Relaxed structures from a DFT study of the (02-21) twin boundary in corundum Al2O3

They can include metastable forms and reference structures, such as a clean host or a free molecule. Learned potentials proposed many of the starting structures, and made any amorphous part.

One form of the boundary (60 Al and 90 O atoms), relaxed in r2SCAN:
150
Lattice="4.7595 0 0 -2.3797 8.7719 0 -2.3788 4.0509 31.5164" pbc="T T T"
Al 0 6.861 0.277
O -1.648 7.705 0.263
O 1.453 5.556 0.48
Al 0.003 4.259 0.739
O 3.111 3.416 0.765
Al -0.003 0.454 1.321
O 1.644 1.31 1.309
O 0.924 7.926 1.479
Al 2.379 6.591 1.702
O -0.725 5.742 1.757
Al 2.401 2.844 2.387
O 0.733 3.665 2.37
O 3.842 1.516 2.555
O -1.637 8.085 2.741
Al -0.005 8.961 2.68
O 1.635 6.008 3.269
Al 0.021 5.147 3.382
O 3.324 3.846 3.682
O 1.641 1.706 3.783
Al 0.002 2.561 3.811
O 0.752 8.368 4.24
Al 2.372 7.395 4.298
O -0.912 6.127 4.651
O 0.79 3.983 4.981
Al 2.426 4.863 5.141
Al 2.383 1.087 5.291
O -0.716 1.903 5.395
O -1.43 8.47 5.459
Al 0.091 7.284 5.61
O 1.613 6.403 5.762
Al 0.052 3.386 6.572
Al -2.397 9.46 6.612
O 1.461 1.935 6.712
O 3.175 4.141 6.666
O 0.699 8.683 6.67
O 3.84 1.934 8.034
O 0.795 4.139 8.08
O -1.681 8.683 8.071
Al -0.017 9.459 8.131
Al 2.431 3.384 8.173
O -0.766 6.402 8.975
Al -2.288 7.282 9.13
O 0.951 8.469 9.282
O 1.664 1.899 9.351
Al -2.377 9.857 9.453
Al 0.045 4.863 9.605
O 3.169 3.981 9.765
O 1.468 6.124 10.087
Al -0.007 7.393 10.439
O -1.627 8.365 10.501
Al 2.381 2.556 10.936
O -0.738 1.7 10.965
O 0.944 3.84 11.062
Al 2.401 5.141 11.355
O -0.743 6.003 11.463
O 0.743 8.083 11.998
Al -2.385 8.958 12.062
O -0.917 10.283 12.195
Al 0.022 2.839 12.36
O 3.113 3.657 12.374
O 1.655 5.74 12.969
Al 0.002 6.586 13.029
O -1.453 7.924 13.258
Al -0.002 9.218 13.428
O -3.113 10.072 13.446
O 0.73 3.407 13.978
Al 2.384 4.252 14.004
O -0.925 5.549 14.239
Al -2.38 6.861 14.449
O 0.733 7.708 14.476
O -0.727 9.82 15.031
Al -2.381 10.668 15.038
O -1.459 3.199 15.236
Al 0.001 4.51 15.453
O 1.649 5.36 15.469
O -1.648 7.463 16.047
Al 0 8.313 16.064
O 1.46 9.624 16.28
Al 2.382 2.154 16.478
O 0.728 3.003 16.486
O -0.732 5.115 17.04
Al 2.381 5.962 17.067
O 0.926 7.274 17.277
Al -2.383 8.571 17.512
O -0.729 9.416 17.539
O 3.114 2.751 18.07
Al 0.003 3.604 18.088
O 1.454 4.899 18.258
Al -0.001 6.237 18.488
O -1.654 7.083 18.547
O -3.112 9.165 19.142
Al -0.021 9.984 19.157
O 0.918 2.539 19.321
Al 2.386 3.865 19.455
O -0.742 4.74 19.518
O 0.744 6.82 20.054
Al -2.4 7.682 20.162
O -0.943 8.983 20.454
Al -2.38 10.267 20.58
O 0.739 11.123 20.551
O 1.628 4.458 21.015
Al 0.008 5.429 21.077
O -1.467 6.699 21.43
O -3.168 8.842 21.751
Al -0.044 7.96 21.911
Al 2.378 2.966 22.064
O -0.95 4.354 22.234
O -1.663 10.923 22.166
Al 2.289 5.541 22.386
O 0.767 6.421 22.542
Al -2.43 9.439 23.344
Al 0.018 3.364 23.386
O 1.682 4.14 23.445
O -0.794 8.684 23.437
O -3.839 10.889 23.483
O -0.698 4.14 24.846
O -1.46 10.888 24.804
Al 2.398 3.363 24.905
O -3.174 8.682 24.851
Al -0.051 9.437 24.944
O -1.612 6.42 25.755
Al -0.09 5.538 25.907
O 1.431 4.353 26.057
O 0.717 10.92 26.121
Al -2.382 11.735 26.225
Al -2.425 7.96 26.376
O -0.789 8.839 26.536
O 0.913 6.696 26.866
Al -2.371 5.428 27.218
O -0.751 4.455 27.276
Al -0.001 10.262 27.706
O -1.64 11.117 27.733
O -3.323 8.977 27.835
Al -0.02 7.676 28.134
O -1.634 6.815 28.247
Al 0.006 3.862 28.836
O 1.638 4.738 28.775
O -3.841 11.306 28.961
O -0.732 9.157 29.147
Al -2.4 9.979 29.129
Al -2.378 6.232 29.815
O 0.726 7.081 29.759
O -0.923 4.897 30.037
O -1.644 11.513 30.207
Al 0.004 12.369 30.195
Al -0.002 8.564 30.777
O -3.11 9.407 30.752
O -1.452 7.267 31.036
Al 0.001 5.961 31.24
O 1.649 5.118 31.253

One form of the boundary (68 Al and 102 O atoms), relaxed in r2SCAN:
170
Lattice="4.7595 0 0 -2.3797 8.7719 0 0.0567 4.5287 35.5964" pbc="T T T"
Al 2.383 6.874 0.305
O 0.73 7.725 0.284
O -0.92 5.567 0.514
O 0.729 3.403 0.733
Al 2.379 4.252 0.708
Al 2.38 0.451 1.32
O 4.029 1.3 1.302
O -1.458 7.92 1.537
Al 0.002 6.616 1.742
O 1.651 5.768 1.75
Al -0.007 2.804 2.326
O 3.108 3.646 2.294
O 1.449 1.49 2.546
O 0.729 8.123 2.795
Al 2.382 8.957 2.779
Al 2.383 5.176 3.337
O -0.728 6.018 3.326
O 0.929 3.853 3.528
Al 2.367 2.528 3.749
O 4.022 1.69 3.816
Al 0.014 7.538 4.417
O -1.646 8.378 4.397
O 1.467 6.216 4.575
O 3.132 4.044 4.742
Al 0.014 4.917 4.731
Al -0.002 1.074 5.422
O 1.625 1.964 5.402
O 0.931 8.565 5.685
O -0.723 6.393 5.818
Al 2.381 7.25 5.909
Al 2.393 3.468 6.261
O 0.725 4.211 6.277
O 3.725 2.1 6.707
O -1.611 8.709 6.939
Al 0.033 9.552 7.058
O 1.653 6.519 7.336
Al 0.03 5.82 7.378
O 3.275 4.402 7.528
Al 0.003 3.274 7.712
O 1.171 2 8.145
O 0.834 8.982 8.649
Al -2.169 9.263 8.628
O 0.744 4.588 8.69
Al 2.378 5.605 8.718
O -0.778 6.606 8.807
O 3.091 4.575 10.093
O 1.463 6.557 10.118
Al 0.093 7.96 10.141
Al 0.004 5.325 10.17
O -1.502 8.874 10.197
O 4.01 2.256 10.987
Al 2.488 3.156 11.156
O 0.968 4.318 11.316
O -0.707 6.536 11.406
Al 2.404 5.725 11.498
Al 2.437 9.506 11.747
O 0.814 8.601 11.796
O 1.494 2.005 12.153
Al 0.02 3.267 12.472
O 3.158 4.218 12.538
O 1.665 6.321 13.017
Al 0.029 7.189 12.963
O -1.413 8.473 13.123
Al 0.042 9.768 13.394
O 4.055 1.842 13.476
O 0.765 3.939 14.04
Al 2.401 4.813 14.099
O -0.891 6.139 14.237
Al 2.426 7.456 14.408
O 0.761 8.287 14.414
O -0.696 10.368 15.01
Al 0.031 2.441 15.064
O 3.333 3.77 15.29
Al 0.024 5.074 15.467
O 1.675 5.923 15.492
O 3.138 8.032 16.022
Al 0.032 8.876 16.043
O 1.484 10.175 16.274
Al 2.407 2.714 16.489
O 0.76 3.561 16.516
O -0.7 5.672 17.07
Al 2.406 6.521 17.081
O 0.949 7.825 17.275
Al 2.409 9.135 17.492
O -0.701 9.985 17.51
O 3.138 3.316 18.087
Al 0.027 4.165 18.104
O 1.487 5.476 18.321
Al 0.03 6.779 18.515
O 3.137 7.628 18.527
O 1.677 9.74 19.08
Al 0.03 10.587 19.108
O 0.953 3.126 19.323
Al 2.404 4.424 19.554
O -0.701 5.268 19.575
O 0.762 7.377 20.105
Al 2.412 8.226 20.13
O -0.897 9.53 20.306
Al 2.405 10.86 20.533
O 3.133 2.932 20.587
O 1.675 5.014 21.183
Al 0.01 5.844 21.188
O 3.327 7.161 21.36
Al 0.036 8.488 21.497
O 1.672 9.361 21.556
O -1.618 11.459 22.12
Al 2.395 3.532 22.203
O 3.849 4.828 22.473
Al 2.408 6.112 22.633
O 0.771 6.979 22.579
O -0.721 9.083 23.059
Al 2.416 10.034 23.124
O 0.942 11.296 23.444
Al -0.001 3.795 23.849
O 1.623 4.699 23.801
Al 0.033 7.576 24.098
O 3.144 6.765 24.191
O 1.469 8.982 24.28
Al -0.051 10.145 24.44
O -1.574 11.045 24.609
O 3.938 4.427 25.399
Al 2.432 7.975 25.426
Al 2.343 5.341 25.455
O 0.973 6.744 25.478
O -0.654 8.725 25.504
O 3.214 6.694 26.789
O 1.602 4.319 26.947
Al 0.058 7.695 26.879
O 1.693 8.712 26.906
Al 4.606 4.038 26.968
O 1.265 11.3 27.452
Al 2.433 10.026 27.885
O -0.839 8.899 28.069
Al 2.406 7.481 28.218
O 0.784 6.782 28.26
Al 2.404 3.749 28.538
O 4.047 4.591 28.658
O -1.289 11.201 28.889
O 1.711 9.089 29.319
Al 0.043 9.833 29.335
Al 0.055 6.05 29.687
O 3.159 6.908 29.778
O 1.505 4.736 29.911
O 0.812 11.336 30.195
Al 2.439 12.227 30.175
Al 2.422 8.383 30.866
O -0.696 9.257 30.855
O 0.969 7.085 31.022
O 4.082 4.922 31.2
Al 2.422 5.762 31.179
Al 0.069 10.772 31.847
O -1.586 11.61 31.78
O 1.508 9.447 32.068
O 3.164 7.283 32.27
Al 0.053 8.124 32.259
Al 0.054 4.344 32.818
O 1.708 5.178 32.802
O 0.988 11.811 33.05
O -0.671 9.654 33.303
Al 2.444 10.496 33.27
O 0.785 7.533 33.846
Al 2.435 6.685 33.854
O 3.894 5.381 34.06
O -1.592 12 34.294
Al 0.056 12.85 34.276
Al 0.057 9.048 34.888
O 1.708 9.898 34.863
O 3.356 7.733 35.083
O 1.706 5.576 35.312
Al 0.054 6.426 35.292

One form of the boundary (64 Al and 96 O atoms), relaxed in r2SCAN:
160
Lattice="4.7595 0 0 -2.3797 8.7719 0 -2.3805 4.0533 34.565" pbc="T T T"
Al 2.378 6.862 0.278
O -0.732 7.706 0.262
O 0.925 5.557 0.48
Al 2.378 4.258 0.738
O -0.73 3.415 0.764
Al 2.384 0.455 1.323
O 0.735 1.31 1.309
O 1.457 7.925 1.488
Al -0.003 6.592 1.697
O 3.103 5.744 1.752
Al -0.017 2.842 2.383
O 1.648 3.664 2.366
O 3.301 1.516 2.56
O -0.74 8.091 2.739
Al -2.373 8.966 2.691
O 0.735 5.998 3.266
Al 2.359 5.148 3.376
O -0.945 3.846 3.67
O 0.745 1.7 3.787
Al 2.383 2.558 3.82
Al 0.012 7.403 4.293
O 1.625 8.387 4.262
O -1.472 6.151 4.616
O 1.581 3.976 4.97
Al -0.041 4.899 5.068
Al 0.013 1.095 5.311
O 3.114 1.9 5.424
O -0.948 8.451 5.463
Al 2.294 7.301 5.622
O 0.783 6.414 5.734
Al 2.318 3.332 6.553
O -0.863 4.269 6.587
Al 0.025 9.367 6.644
O 0.982 1.915 6.688
O 1.719 8.727 6.749
O 3.459 2.175 8.134
Al -0.18 3.742 8.134
O 1.566 4.012 8.134
O -0.673 8.73 8.133
Al -2.238 9.671 8.133
O 1.719 8.727 9.516
O 0.982 1.915 9.58
Al 0.026 9.367 9.621
Al 2.318 3.331 9.716
O -0.863 4.266 9.682
O 0.783 6.413 10.527
Al 2.294 7.299 10.641
O 3.114 1.898 10.844
O -0.949 8.45 10.801
Al -2.367 9.865 10.955
Al -0.04 4.899 11.201
O 1.581 3.974 11.299
O -1.473 6.149 11.646
Al 0.012 7.402 11.968
O 1.625 8.385 12.002
Al 2.384 2.554 12.45
O 0.744 1.696 12.483
O -0.945 3.841 12.597
Al 2.359 5.143 12.886
O 0.734 5.994 12.991
O -0.74 8.09 13.523
Al -2.373 8.964 13.574
O 0.92 10.285 13.713
Al -0.017 2.837 13.887
O 1.648 3.657 13.902
O -1.657 5.742 14.5
Al -0.005 6.588 14.558
O 1.455 7.924 14.772
Al 0.003 9.222 14.949
O -1.646 10.074 14.968
O -0.73 3.407 15.505
Al 2.376 4.252 15.531
O 0.924 5.551 15.766
Al -2.381 6.863 15.972
O -0.733 7.71 15.999
O 0.728 9.822 16.552
Al -2.378 10.67 16.561
O 1.458 3.2 16.763
Al -0.002 4.51 16.979
O -1.65 5.36 16.996
O 1.649 7.466 17.569
Al 0.001 8.315 17.586
O -1.459 9.625 17.802
Al 2.377 2.156 18.004
O -0.729 3.004 18.013
O 0.732 5.115 18.566
Al 2.38 5.963 18.593
O -0.925 7.274 18.799
Al -2.376 8.574 19.034
O 0.729 9.418 19.06
O 1.645 2.751 19.597
Al -0.004 3.603 19.616
O -1.456 4.901 19.793
Al 0.005 6.237 20.007
O 1.656 7.083 20.065
O -1.649 9.168 20.663
Al 0.016 9.988 20.678
O -0.921 2.54 20.852
Al 2.372 3.862 20.991
O 0.739 4.736 21.042
O -0.735 6.832 21.574
Al -2.36 7.682 21.679
O 0.944 8.984 21.968
Al -2.384 10.271 22.115
O -0.745 11.129 22.082
O -1.625 4.44 22.563
Al -0.013 5.423 22.597
O 1.472 6.676 22.919
O -1.582 8.851 23.266
Al 0.04 7.927 23.364
Al 2.366 2.96 23.61
O -3.115 10.928 23.721
O 0.948 4.375 23.764
Al -2.295 5.526 23.924
O -0.783 6.412 24.038
Al -2.319 9.494 24.849
Al -0.026 3.458 24.944
O 0.862 8.559 24.883
O -1.72 4.098 25.049
O -0.983 10.911 24.985
Al 2.237 3.154 26.432
O 0.672 4.095 26.432
O -1.567 8.814 26.431
Al 0.179 9.084 26.431
O -3.46 10.65 26.431
O -1.72 4.098 27.816
Al -0.026 3.458 27.921
O -0.983 10.91 27.877
O 0.863 8.557 27.978
Al -2.319 9.493 28.012
O -0.783 6.411 28.831
Al -2.295 5.524 28.943
O 0.947 4.375 29.102
O -3.115 10.925 29.14
Al -0.013 11.73 29.254
Al 0.041 7.926 29.497
O -1.581 8.849 29.595
O 1.472 6.674 29.949
O -1.626 4.438 30.303
Al -0.013 5.422 30.272
Al -2.384 10.267 30.745
O -0.746 11.125 30.778
O 0.944 8.979 30.895
Al -2.36 7.677 31.189
O -0.736 6.827 31.299
O 0.739 4.734 31.826
Al 2.373 3.86 31.874
O -3.301 11.309 32.005
O -1.649 9.161 32.199
Al 0.016 9.984 32.181
O -3.103 7.082 32.813
Al 0.002 6.234 32.868
O -1.458 4.9 33.077
Al -2.385 12.37 33.242
O -0.736 11.515 33.256
Al -2.378 8.567 33.827
O 0.729 9.41 33.801
O -0.926 7.268 34.085
O 0.731 5.119 34.303
Al -2.379 5.963 34.287
